Relaxed structures: amorphous SiO2/HfO2 with an oxide layer of 75% Ti and 25% Pa

Each slab has the added oxide between SiO2 below and HfO2 above. Learned potentials melted, quenched and relaxed it. DFT then relaxed only its middle, for up to 12 steps.

A slab (Hf24O113Pa2Si24Ti6), relaxed in r2SCAN:
169
Lattice="10.5 0 0 0 10.5 0 0 0 29" pbc="T T F"
O 0.84 8.941 5.132
O 9.098 7.178 5.374
O 3.725 9.862 5.395
O 5.346 7.885 5.451
O 8.989 4.465 5.637
O 6.382 10.398 5.586
O 1.665 0.791 5.699
O 8.192 1.866 5.792
O 4.191 5.452 5.827
Si 2.143 9.735 5.836
O 2.261 3.598 5.863
O 6.791 5.821 5.852
Si 9.937 8.491 5.911
Si 5.168 9.394 6.019
O 8.937 9.77 6.001
Si 8.383 5.905 6.121
Si 5.375 6.476 6.25
Si 7.77 0.373 6.3
Si 1.586 2.216 6.461
Si 9.028 3.075 6.488
O 0.037 2.566 6.667
Si 2.922 4.879 6.655
O 1.899 6.135 6.894
O 2.336 8.826 7.197
O 10.449 7.977 7.365
O 5.347 9.317 7.647
O 8.534 5.994 7.746
Si 1.474 7.513 7.674
O 2.355 1.893 7.847
O 5.153 6.781 7.847
O 7.542 0.557 7.895
O 8.458 3.424 7.986
O 3.437 4.273 8.086
Si 5.214 8.133 8.762
Si 2.932 2.97 8.901
Si 8.52 4.809 8.857
O 1.364 7.154 9.226
Si 7.14 10.184 9.25
O 6.682 8.573 9.395
O 9.969 5.137 9.583
O 4.037 8.105 9.83
O 5.906 0.52 9.915
O 4.223 2.726 9.873
O 1.677 3.017 9.939
O 7.446 4.847 10.042
Si 0.536 6.174 10.219
O 8.401 10.242 10.29
O 1.725 5.322 10.903
Si 5.388 0.4 11.447
Si 4.529 3.142 11.431
Si 1.7 3.78 11.376
Si 3.708 8.53 11.37
O 10.425 7.057 11.453
O 3.972 10.122 11.518
Si 7.054 4.961 11.622
O 5.539 4.382 11.658
O 2.235 8.111 11.755
Si 8.162 10.463 11.882
O 5.218 1.848 12.117
O 3.103 3.468 12.123
O 8.406 1.531 12.199
O 7.128 6.488 12.168
O 6.582 10.07 12.221
O 0.439 3.392 12.308
O 4.72 7.813 12.387
O 8.059 4.151 12.632
Si 1.065 7.365 12.588
O 9.045 9.569 12.877
Ti 6.191 7.528 13.332
O 1.397 6.018 13.394
Pa 9.358 2.792 13.555
O 0.726 8.454 13.747
O 10.387 1.143 13.99
Ti 10.201 9.801 14.315
O 5.528 6.485 14.574
O 6.46 8.815 14.821
O 7.723 0.753 15.078
O 3.244 4.242 15.209
Hf 1.686 5.379 15.217
O 3.788 1.614 15.411
O 0.207 3.791 15.495
O 8.993 8.943 15.594
Si 7.539 9.705 15.635
O 1.206 10.17 15.605
O 2.923 6.945 15.65
O 8.069 5.649 15.873
O 0.346 6.829 15.994
O 3.72 9.294 16.046
O 6.101 3.553 16.182
Ti 2.789 0.454 16.27
Pa 4.962 7.554 16.376
O 8.482 3.144 16.634
Hf 1.692 8.331 16.555
Hf 3.929 3.256 16.68
Si 7.416 4.427 16.655
Hf 6.987 1.669 16.763
Hf 9.134 7.008 17.02
O 7.032 10.107 17.145
Ti 0.065 3.619 17.297
O 4.91 5.729 17.342
O 7.188 7.669 17.347
O 2.314 2.026 17.421
O 1.567 4.686 17.459
O 5.13 1.646 17.599
O 10.467 8.558 17.81
O 2.331 9.949 17.975
O 9.681 5.174 18.059
O 2.488 7.44 18.161
O 7.14 4.801 18.259
O 10.309 1.868 18.437
O 5.015 8.534 18.564
O 7.459 1.704 18.727
O 3.72 3.901 18.768
Hf 7.05 8.623 19.156
Hf 1.853 1.443 19.303
Hf 5.191 5.195 19.273
O 8.849 7.31 19.274
Hf 2.107 5.348 19.405
Hf 3.26 8.757 19.438
Hf 5.381 1.508 19.545
Ti 10.195 8.732 19.562
O 8.821 9.923 19.564
O 3.642 0.506 19.74
Ti 8.952 1.677 19.716
Hf 8.418 5.294 19.717
O 3.759 6.423 19.94
O 1.357 3.381 19.993
O 6.541 6.677 20.029
O 5.921 3.395 20.118
O 8.992 3.405 20.126
O 0.853 6.847 20.081
O 0.923 10.209 20.068
O 6.223 10.297 20.086
O 2.356 1.578 21.67
O 7.605 1.589 21.661
O 2.358 5.084 21.668
O 7.608 5.075 21.661
O 2.354 8.581 21.669
O 7.602 8.577 21.661
O 5.078 1.583 21.856
O 10.33 1.583 21.856
O 5.081 5.081 21.854
O 10.333 5.083 21.861
O 5.077 8.583 21.857
O 10.328 8.583 21.855
Hf 6.201 3.332 22.147
Hf 6.197 6.832 22.143
Hf 6.194 10.332 22.144
Hf 0.95 3.332 22.152
Hf 0.949 6.833 22.154
Hf 0.947 10.332 22.152
Hf 8.863 1.582 23.245
Hf 3.618 5.08 23.25
Hf 8.862 5.08 23.247
Hf 8.861 8.58 23.244
Hf 3.616 1.58 23.252
Hf 3.612 8.58 23.252
O 2.327 3.333 23.622
O 7.574 3.334 23.622
O 2.324 6.833 23.625
O 7.572 6.829 23.613
O 2.321 10.331 23.623
O 7.571 10.333 23.609
O 4.768 3.331 23.674
O 10.015 3.33 23.675
O 4.766 6.83 23.673
O 10.013 6.833 23.677
O 4.764 10.332 23.676
O 10.011 10.332 23.674

A slab (Hf24O113Pa2Si24Ti6), relaxed in r2SCAN:
169
Lattice="10.5 0 0 0 10.5 0 0 0 29" pbc="T T F"
O 9.739 0.756 5.148
O 1.187 9.284 5.278
O 9.006 8.667 5.476
O 8.738 3.546 5.575
O 8.251 6.157 5.559
Si 10.173 9.781 5.734
O 2.245 6.961 5.935
O 3.973 8.956 5.877
O 6.047 0.08 5.993
Si 9.345 2.083 6.059
O 5.645 2.652 6.084
O 3.972 4.904 6.084
O 6.487 8.022 6.146
Si 2.411 8.58 6.149
Si 8.047 7.609 6.273
Si 8.325 4.835 6.496
O 3.032 2.526 6.602
Si 5.438 9.182 6.552
O 0.265 2.458 6.725
Si 4.377 3.445 6.716
Si 6.451 1.424 6.796
O 8.058 1.578 6.919
Si 2.793 5.747 6.863
O 1.712 4.614 7.335
O 6.914 4.845 7.343
Si 1.647 2.975 7.357
O 10.213 9.863 7.355
O 9.506 5.06 7.609
O 2.159 9.079 7.685
O 8.411 7.379 7.882
O 3.34 6.514 8.175
O 5.422 9.258 8.195
O 5.941 1.275 8.329
O 4.755 3.789 8.276
O 0.404 7.352 8.278
Si 0.667 8.96 8.299
Si 9.608 6.411 8.507
Si 6.05 4.673 8.724
O 1.731 2.239 8.786
Si 4.532 7.25 9.027
O 5.777 6.209 9.157
Si 6.149 2.079 9.704
O 6.763 3.625 9.716
O 0.845 9.282 9.877
O 0.371 4.108 10.007
O 9.404 6.173 10.095
Si 1.732 3.234 10.151
O 7.318 1.204 10.395
O 2.951 4.366 10.414
O 3.849 7.118 10.514
O 4.843 2.176 10.697
Si 0.063 5.4 10.94
O 1.398 6.306 10.973
Si 2.94 5.865 11.16
Si 1.444 9.514 11.346
O 2.66 0.063 11.508
O 1.534 2.429 11.523
Si 7.652 1.421 11.935
O 0.258 10.342 12.11
O 8.422 2.781 12.194
Si 4.868 2.455 12.3
O 1.86 8.311 12.408
O 10.183 5.027 12.454
O 8.152 0.04 12.569
O 6.168 1.512 12.733
O 3.377 5.688 12.723
Ti 1.927 1.21 12.806
O 5.251 3.957 12.77
O 6.042 8.321 12.838
O 7.562 5.779 12.922
Ti 8.64 4.334 13.135
O 3.615 1.953 13.176
Si 4.399 4.952 13.792
Ti 6.874 7.146 13.867
Si 2.188 8.625 13.985
Pa 9.809 10.055 14.047
O 0.32 1.513 14.122
Pa 6.325 10.049 14.104
O 8.269 8.506 14.207
O 1.946 10.204 14.174
O 5.333 6.097 14.538
O 3.578 8.203 14.653
O 8.529 3.842 14.821
O 0.913 7.949 14.815
O 7.897 0.788 14.993
O 3.801 4.103 15.005
O 4.882 0.485 15.062
O 6.15 8.249 15.487
O 6.273 2.892 15.74
Hf 4.349 2.279 15.934
Ti 7.961 2.458 15.968
Ti 0.694 1.637 16.083
O 2.362 2.211 16.076
Ti 4.56 7.492 16.059
O 10.113 10.369 16.051
Si 0.947 7.165 16.277
O 10.372 5.986 16.373
O 2.439 6.519 16.5
O 9.885 2.78 16.608
O 4.751 6.144 17.465
O 0.688 8.286 17.475
O 4.704 8.691 17.541
O 4.816 1.073 17.602
O 7.95 0.919 17.668
O 7.821 3.532 17.714
O 4.484 3.594 17.717
O 0.882 0.894 17.82
Hf 9.662 4.732 17.799
O 7.931 5.999 17.77
Hf 2.881 4.893 17.854
O 1.125 3.992 17.988
O 7.973 8.905 17.959
Hf 9.69 10.194 18.103
Hf 6.272 4.923 18.196
Hf 6.24 10.211 18.179
O 9.984 6.338 19.198
O 2.724 6.355 19.202
Hf 1.097 2.292 19.336
Hf 8.137 7.4 19.263
Hf 4.472 7.625 19.303
Hf 4.422 2.188 19.358
Hf 8.016 2.243 19.37
Hf 1.113 7.646 19.387
O 9.703 1.106 19.587
O 2.747 1.241 19.603
O 6.235 6.42 19.561
O 6.282 1.09 19.658
O 2.897 3.746 19.74
O 9.631 3.666 19.686
O 9.872 8.888 19.744
O 6.263 3.682 19.779
O 2.792 8.79 19.802
O 6.081 8.966 19.768
O 0.995 2.524 21.436
O 4.52 2.525 21.439
O 8.008 2.522 21.442
O 1.01 7.774 21.434
O 4.53 7.776 21.431
O 8.02 7.773 21.437
O 1.012 5.05 21.634
O 4.518 5.051 21.635
O 8.014 5.053 21.64
O 1.011 10.302 21.627
O 4.515 10.303 21.625
O 8.014 10.303 21.634
Hf 2.762 3.944 21.919
Hf 6.265 3.938 21.928
Hf 9.759 3.937 21.925
Hf 2.764 9.193 21.912
Hf 6.266 9.189 21.915
Hf 9.761 9.188 21.918
Hf 1.007 1.275 23.019
Hf 4.512 1.274 23.02
Hf 8.01 1.275 23.027
Hf 1.016 6.527 23.02
Hf 4.521 6.529 23.019
Hf 8.018 6.529 23.026
O 2.761 0.134 23.437
O 6.257 0.129 23.443
O 9.762 0.129 23.445
O 2.754 2.574 23.386
O 6.259 2.572 23.404
O 9.753 2.572 23.403
O 2.767 5.387 23.443
O 9.769 5.382 23.449
O 2.771 7.827 23.383
O 6.27 7.825 23.395
O 9.766 7.824 23.397
O 6.265 5.383 23.451

A slab (Hf24O113Pa2Si24Ti6), relaxed in r2SCAN:
169
Lattice="10.5 0 0 0 10.5 0 0 0 29" pbc="T T F"
O 0.157 7.94 5.344
O 8.508 2.124 5.377
O 2.84 7.321 5.427
O 8 7.351 5.388
O 0.565 1.267 5.531
O 2.162 9.77 5.541
O 5.884 2.443 5.617
O 5.411 6.386 5.592
O 3.276 1.653 5.748
O 7.429 4.682 5.745
O 9.048 9.944 5.743
Si 1.643 8.293 5.924
Si 9.534 1 6.01
Si 9.2 8.319 5.994
Si 7.337 3.072 6.05
Si 6.974 6.236 6.063
Si 1.981 0.748 6.157
Si 3.934 6.487 6.286
O 3.195 5.057 6.511
Si 4.66 1.943 6.566
O 4.979 0.571 7.382
O 1.437 8.235 7.521
O 9.583 1.3 7.613
O 9.196 7.953 7.597
O 7.467 2.858 7.658
O 4.41 3.12 7.655
O 7.012 6.582 7.665
O 4.149 7.168 7.728
O 1.915 0.639 7.802
Si 3.121 4.091 7.799
O 1.792 3.168 7.931
O 7.395 0.229 8.228
Si 8.22 1.629 8.416
Si 5.835 0.018 8.635
Si 8.152 7.243 8.625
Si 1.863 1.843 8.894
O 5.447 8.989 9.032
Si 1.47 7.932 9.09
O 3.27 4.896 9.184
Si 4.422 7.727 9.198
O 8.91 5.915 9.261
O 1.009 6.391 9.376
O 2.95 8.199 9.724
O 3.173 1.894 9.813
O 0.353 8.873 9.79
O 5.546 0.97 9.935
O 0.623 1.912 9.921
O 8.268 2.193 9.923
O 8.15 8.273 9.886
O 5.03 6.506 10.114
Si 10.226 5.84 10.199
O 5.196 3.634 10.352
Si 4.329 5.04 10.402
Si 4.588 2.117 10.555
Si 9.562 8.521 10.703
O 0 4.377 10.783
Si 0.366 2.837 11.232
O 9.983 7.011 11.402
Si 8.142 2.536 11.499
O 9.39 9.76 11.682
O 3.622 5.039 11.847
O 7.812 4.066 11.933
O 9.628 2.207 12.065
O 7.045 1.595 12.176
O 4.271 2.011 12.159
O 1.588 2.841 12.231
O 7.348 6.59 12.443
O 6.665 9.592 12.868
Si 7.629 5.154 13.127
Hf 2.713 4.053 13.262
Si 6.88 0.589 13.431
O 0.926 8.535 13.486
O 5.057 7.41 13.613
Ti 6.792 7.924 13.584
Hf 9.679 9.875 13.604
O 3.298 10.43 13.588
Si 4.098 1.335 13.65
Ti 10.492 6.921 13.818
O 1.278 5.41 13.893
O 9.032 5.356 14.029
O 8.955 8.102 13.97
O 6.453 4.8 14.192
O 8.231 0.558 14.306
O 5.59 1.089 14.257
O 3.354 2.47 14.552
O 3.53 5.054 14.835
O 0.45 0.248 14.963
O 9.948 2.91 15.149
Hf 5.174 6.116 15.088
Pa 2.293 9.348 15.118
O 6.807 7.422 15.421
O 0.459 7.04 15.543
Ti 9.355 4.56 15.794
Ti 2.033 5.642 15.869
O 3.288 7.313 15.871
Ti 10.335 1.541 16.198
O 3.107 0.172 16.336
O 0.362 4.796 16.703
O 8.277 3.707 17.026
O 2.642 4.214 16.966
O 1.162 9.076 17.014
O 8.778 1.045 17.14
O 8.732 6.162 17.061
O 5.374 0.974 17.17
O 1.367 1.764 17.203
Hf 3.587 2.232 17.215
O 5.317 3.42 17.215
O 5.237 6.123 17.166
O 8.703 8.696 17.312
O 5.215 8.582 17.43
Hf 7.03 7.446 17.527
Hf 6.982 2.136 17.605
Hf 10.372 7.427 17.589
O 1.86 6.562 17.658
Ti 3.713 7.329 17.866
Hf 5.239 10.109 18.727
Pa 1.63 10.392 18.719
Hf 1.598 4.723 18.758
Hf 5.251 4.737 18.767
Hf 8.773 4.798 18.8
Hf 8.713 10.093 18.802
O 3.529 0.889 18.868
O 7.001 5.936 18.947
O 7.007 0.718 19.045
O 3.696 6.043 19.143
O 10.366 6.052 19.089
O 3.382 8.755 19.128
O 10.375 0.726 19.185
O 3.424 3.428 19.158
O 6.987 3.385 19.238
O 10.47 3.547 19.218
O 6.989 8.71 19.225
O 10.443 8.703 19.239
O 1.713 4.574 20.895
O 5.21 4.581 20.892
O 8.711 4.575 20.89
O 1.714 9.823 20.894
O 5.211 9.83 20.89
O 8.708 9.826 20.891
O 1.71 2.045 21.087
O 8.711 2.048 21.087
O 5.21 2.053 21.085
O 1.71 7.295 21.088
O 5.21 7.303 21.091
O 8.711 7.298 21.081
Hf 3.46 3.166 21.376
Hf 6.961 3.166 21.373
Hf 10.462 3.162 21.376
Hf 3.459 8.415 21.378
Hf 6.961 8.417 21.374
Hf 10.461 8.412 21.373
Hf 1.71 0.576 22.478
Hf 5.21 0.58 22.475
Hf 8.709 0.577 22.476
Hf 1.71 5.826 22.48
Hf 5.21 5.829 22.479
Hf 8.71 5.828 22.474
O 6.961 4.534 22.847
O 10.46 4.532 22.848
O 6.961 9.784 22.849
O 10.459 9.782 22.845
O 3.46 1.725 22.902
O 6.959 1.727 22.9
O 10.46 1.724 22.905
O 3.462 4.534 22.851
O 3.458 6.975 22.906
O 6.963 6.977 22.901
O 10.458 6.974 22.902
O 3.462 9.784 22.851

A slab (Hf24O113Pa2Si24Ti6), relaxed in r2SCAN:
169
Lattice="10.5 0 0 0 10.5 0 0 0 30" pbc="T T F"
O 2.934 7.616 5.485
O 2.021 5.082 5.639
O 2.283 10.496 5.853
O 10.009 3.853 6.004
O 4.697 5.555 6.043
Si 3.159 6.142 6.169
O 1.854 2.555 6.259
O 7.084 4.106 6.26
Si 1.091 3.98 6.437
Si 2.674 8.983 6.367
O 6.705 0.15 6.618
Si 2.622 1.268 6.837
O 4.266 1.364 6.825
O 9.384 10.019 6.814
Si 8.585 3.684 6.851
Si 6.032 5.204 6.933
O 4.204 9.258 6.945
Si 5.177 0.056 7.224
O 8.49 2.088 7.194
O 6.965 6.523 7.187
O 1.292 8.655 7.199
Si 8.154 0.487 7.345
O 9.471 7.399 7.417
Si 10.236 8.835 7.61
O 2.877 6.383 7.756
O 1.141 4.42 8.004
O 8.774 4.814 8.031
Si 8.352 6.4 8.049
O 2.164 1.002 8.397
O 5.543 4.683 8.407
Si 2.068 5.465 8.82
O 5.476 10.496 8.787
O 8.065 0.122 8.923
O 10.206 9.215 9.191
O 3.179 4.308 9.329
O 8.027 6.802 9.563
Si 4.747 4.09 9.676
O 5.534 2.632 9.764
Si 2.238 0.946 10.018
Si 5.271 1.053 10.036
Si 9.093 10.057 10.025
O 1.468 6.193 10.085
O 3.733 1.175 10.501
O 1.284 2.112 10.597
O 9.535 0.87 10.84
O 1.869 10.049 10.786
Si 7.608 7.596 10.883
O 6.087 8.15 10.917
O 8.459 8.965 11.005
O 4.831 4.833 11.12
O 6.091 0.362 11.254
Si 10.457 2.007 11.514
O 9.844 3.491 11.694
Si 1.538 6.3 11.711
Si 5.74 9.401 11.914
O 1.999 7.782 12.007
O 7.853 6.622 12.136
Si 2.558 9.271 12.056
O 4.146 9.332 12.082
O 0.044 5.986 12.232
O 2.5 5.264 12.522
Si 4.747 5.039 12.729
Si 10.108 4.571 12.893
O 0.26 1.526 13.024
O 6.294 4.596 13.079
O 9.631 9.312 13.23
O 6.517 9.239 13.328
Si 7.464 5.645 13.37
O 4.628 6.54 13.353
O 2.079 9.867 13.485
O 8.765 4.769 13.749
O 3.923 3.991 13.818
Ti 0.396 10.422 13.805
O 0.775 4.112 13.92
Si 2.334 4.613 14.18
O 7.047 6.655 14.562
Pa 8.197 8.901 14.726
O 2.437 6.042 15.087
Hf 5.127 7.086 15.2
O 9.387 7.347 15.432
O 4.468 1.187 15.486
O 10.172 10.398 15.461
O 7.246 0.513 15.62
Ti 4.293 2.902 15.61
O 6.216 3.296 15.586
O 2.4 3.497 15.572
O 9.405 2.587 15.974
O 6.545 8.482 16.023
Ti 7.648 2.215 16.063
O 5.013 5.454 16.227
O 4.135 8.458 16.446
O 0.309 5.224 16.602
Ti 1.568 6.534 16.64
Hf 5.417 10.147 16.576
Hf 0.625 3.18 16.79
O 1.451 8.406 16.884
O 7.692 5.161 17.165
O 1.394 1.367 17.311
Ti 6.095 4.456 17.319
Hf 8.902 6.75 17.276
Hf 0.308 10.089 17.325
O 9.064 8.874 17.394
O 4.345 3.104 17.511
O 7.175 2.594 17.837
O 3.871 0.034 17.91
O 2.756 6.396 18.098
O 6.533 10.274 18.167
Hf 3.147 8.634 18.348
O 0.023 6.71 18.444
O 2.054 3.567 18.555
O 9.992 3.241 18.657
O 9.555 0.456 18.796
O 7.59 7.317 18.848
Hf 3.3 1.679 18.896
O 5.363 5.391 18.863
O 1.568 9.878 19.037
Ti 3.53 4.73 19.069
Hf 8.008 9.443 19.098
O 4.785 8.243 19.344
Hf 8.319 2.353 19.457
O 4.269 3.339 20.001
Hf 6.026 7.039 20.179
O 9.899 8.721 20.221
Hf 0.727 3.488 20.252
Pa 0.575 6.943 20.371
Hf 0.312 0.054 20.505
O 7.578 0.747 20.484
O 4.277 0.869 20.505
O 1.854 1.679 20.479
O 2.215 5.075 20.516
O 7.461 3.783 20.642
O 2.469 8.061 20.622
O 7.064 8.832 20.811
O 9.866 1.867 20.947
O 9.991 5.048 20.884
Hf 5.741 10.345 21.524
Hf 5.659 3.584 21.624
O 4.788 5.583 21.55
O 7.199 6.651 21.93
O 5.134 8.266 22.176
O 1.607 10.074 22.174
O 1.242 3.43 22.3
O 1.461 6.69 22.314
O 9.618 10.049 22.298
Hf 2.819 1.438 22.436
O 6.352 1.895 22.371
Hf 8.424 1.295 22.588
O 3.867 3.256 22.589
Hf 2.761 5.051 22.614
Hf 8.457 5.118 22.554
O 9.504 6.908 22.552
Hf 3.05 8.474 22.623
O 9.113 3.213 22.793
O 4.045 10.398 22.861
Hf 8.12 8.417 22.959
O 7.117 10.211 22.957
O 6.548 4.63 23.334
Hf 5.675 6.494 23.413
O 3.679 6.641 23.674
Hf 0.425 10.147 23.887
Hf 0.25 3.262 23.994
Hf 0.364 6.8 24.013
O 1.638 1.479 24.099
O 9.633 1.297 24.281
O 1.63 4.905 24.322
O 9.654 5.088 24.334
O 1.719 8.526 24.253
O 6.95 7.621 24.364
O 9.691 8.558 24.438

A slab (Hf24O113Pa2Si24Ti6), relaxed in r2SCAN:
169
Lattice="10.5 0 0 0 10.5 0 0 0 29" pbc="T T F"
O 0.076 7.246 5.121
O 2.615 6.814 5.297
O 7.717 6.801 5.65
O 3.907 4.44 5.701
O 5.443 2.107 5.787
O 6.523 4.466 5.838
O 1.752 9.341 5.763
O 3.986 0.092 5.947
O 5.176 6.732 5.939
Si 1.427 7.761 5.872
Si 9.23 7.217 6.05
Si 3.738 6.014 6.129
O 6.92 10.473 6.133
O 9.103 8.836 6.236
Si 5.208 3.607 6.264
Si 6.545 5.991 6.406
Si 5.449 0.635 6.467
Si 2.524 10.424 6.694
O 1.488 1.186 6.92
Si 8.323 10.082 6.903
O 9.348 0.839 7.105
O 10.342 3.313 7.134
O 9.539 5.99 7.094
O 1.266 7.563 7.489
Si 0.108 1.765 7.615
O 3.376 6.123 7.714
O 5.057 3.62 7.881
Si 10.142 4.735 7.915
O 5.37 0.556 8.086
O 6.45 5.825 8.057
O 2.964 9.984 8.213
O 7.96 9.428 8.33
O 1.083 5.178 8.525
Si 2.001 6.512 8.485
Si 5.653 4.68 8.944
Si 4.172 0.146 9.092
O 9.143 4.268 9.066
O 0.504 1.699 9.152
O 4.324 5.001 9.868
Si 8.15 9.84 9.924
O 6.752 4.067 9.985
O 2.366 6.824 10.049
O 4.445 9.349 10.032
O 3.922 1.406 10.089
O 9.067 0.604 10.296
Si 8.289 4.427 10.409
Si 0.156 0.926 10.519
O 8.835 8.487 10.614
O 8.352 6.003 10.748
O 6.285 7.575 10.718
O 6.774 10.091 10.728
Si 3.094 5.465 10.811
O 0.857 9.982 10.76
O 1.72 4.591 11.049
Si 5.597 9.007 11.089
Si 7.783 7.367 11.275
O 0.603 1.995 11.635
Si 4.035 1.764 11.684
O 9.053 3.774 11.666
Pa 0.678 8.12 11.841
O 5.499 2.281 12.121
O 3.011 2.902 12.124
Si 1.458 3.309 12.063
O 3.761 5.941 12.171
O 3.437 0.497 12.504
O 5.125 8.989 12.614
O 10.408 6.463 12.657
O 7.869 7.55 12.852
O 2.429 8.365 12.861
O 7.127 4.252 13.264
O 10.312 9.228 13.393
Si 5.94 3.148 13.467
O 0.854 3.779 13.499
Ti 3.64 9.594 13.541
Pa 9.159 4.742 13.671
Si 4.081 5.529 13.711
O 4.632 4.016 13.858
O 7.872 10.077 14.223
O 5.198 6.513 14.309
Ti 8.119 8.375 14.494
O 6.402 2.077 14.554
O 2.746 5.676 14.56
O 4.663 10.281 15.029
O 8.121 6.33 15.104
Ti 0.29 9.714 15.102
O 2.139 9.948 15.055
O 8.906 3.082 15.159
O 9.967 0.677 15.459
Hf 7.883 1.171 15.465
O 2.768 2.473 15.547
Hf 1.808 4.22 15.483
O 10.4 5.277 15.454
O 6.523 8.319 15.59
Ti 6.268 6.268 15.751
O 9.635 8.292 15.782
Si 5.643 9.586 16.153
O 6.427 4.583 16.26
Hf 3.064 0.784 16.41
O 6.724 0.116 16.712
Ti 9.464 6.508 16.697
Ti 9.481 3.215 16.967
O 0.773 3.402 17.073
O 4.471 9.253 17.23
O 2.473 5.176 17.255
O 5.368 6.541 17.402
O 8.424 1.787 17.471
O 1.531 0.552 17.631
O 8.778 4.701 17.619
O 7.936 6.926 17.738
O 0.428 6.647 17.764
O 4.313 1.233 18.02
Hf 6.658 4.881 18.272
Hf 3.677 6.169 18.383
O 4.656 4.398 18.78
Hf 1.027 4.447 18.923
O 2.921 8.114 19.09
O 10.164 2.926 19.178
Hf 4.377 9.613 19.199
O 6.697 3.121 19.27
Hf 1.079 1.354 19.395
O 2.413 2.969 19.421
Hf 7.992 1.58 19.482
Hf 4.55 2.485 19.508
O 6.091 8.689 19.526
Hf 0.803 7.481 19.592
Hf 7.737 7.672 19.609
O 9.633 8.427 19.619
O 6.201 0.724 19.945
O 2.404 5.694 19.907
O 6.647 5.952 19.947
O 2.899 0.389 20.037
O 9.746 0.57 19.975
O 10.204 5.723 19.976
O 1.062 1.809 21.614
O 4.553 1.809 21.613
O 8.059 1.804 21.611
O 1.065 7.056 21.595
O 4.549 7.057 21.596
O 8.059 7.051 21.593
O 1.061 4.527 21.807
O 4.561 4.528 21.807
O 8.06 4.522 21.797
O 1.063 9.781 21.797
O 4.559 9.781 21.797
O 8.061 9.777 21.79
Hf 2.811 0.4 22.094
Hf 6.311 0.395 22.089
Hf 9.812 0.394 22.09
Hf 2.81 5.644 22.085
Hf 6.311 5.639 22.081
Hf 9.811 5.638 22.081
Hf 1.06 3.057 23.201
Hf 4.56 3.058 23.2
Hf 8.06 3.055 23.197
Hf 1.062 8.304 23.181
Hf 4.559 8.306 23.182
Hf 8.061 8.303 23.176
O 6.309 7.01 23.547
O 9.812 7.007 23.548
O 2.81 1.762 23.576
O 6.311 1.759 23.567
O 9.81 1.757 23.569
O 2.81 4.207 23.62
O 6.314 4.204 23.619
O 9.807 4.202 23.618
O 2.809 7.012 23.56
O 9.809 9.447 23.606
O 2.811 9.454 23.613
O 6.313 9.45 23.608
